Relaxed surfaces of TeGaZnI (P-3m1)

Miller indices refer to the conventional cell with roughly a = 4.1 Å, c = 17.3 Å. A slab's termination, or an adsorbate's site, needn't be the most stable one. Unless it was free, the lattice is the bulk crystal's, which may come from another functional.

A (0001) slab (2 Ga, 2 I, 2 Te and 2 Zn atoms), relaxed in r2SCAN+rVV10:
8
Lattice="4.0694 0 0 -2.0347 3.5242 0 0 0 28.0228" pbc="T T F"
I 2.035 1.175 7.14
Zn 0 2.349 8.605
Ga 0 2.349 10.981
Te 2.035 1.175 12.247
Te 0 2.349 15.776
Ga 2.035 1.175 17.042
Zn 2.035 1.175 19.418
I 0 2.349 20.883

A (0001) slab (2 Ga, 2 I, 2 Te and 2 Zn atoms), relaxed in r2SCAN+rVV10:
8
Lattice="4.0694 0 0 -2.0347 3.5242 0 0 0 28.0618" pbc="T T F"
Te 0 2.349 7.141
Ga 2.035 1.175 8.405
Zn 2.035 1.175 10.781
I 0 2.349 12.247
I 2.035 1.175 15.815
Zn 0 2.349 17.281
Ga 0 2.349 19.657
Te 2.035 1.175 20.921

A (0001) slab (4 Ga, 4 I, 4 Te and 4 Zn atoms), relaxed in r2SCAN+rVV10 with the first 8 atoms held:
16
Lattice="4.0694 0 0 -2.0347 3.5242 0 0 0 45.3338" pbc="T T F"
Te 0 2.349 15.776
Ga 2.035 1.175 17.042
Zn 2.035 1.175 19.418
I 0 2.349 20.883
I 2.035 1.175 24.451
Zn 0 2.349 25.916
Ga 0 2.349 28.292
Te 2.035 1.175 29.558
I 2.035 1.175 7.14
Zn 0 2.349 8.605
Ga 0 2.349 10.981
Te 2.035 1.175 12.247
Te 0 2.349 33.087
Ga 2.035 1.175 34.353
Zn 2.035 1.175 36.729
I 0 2.349 38.194
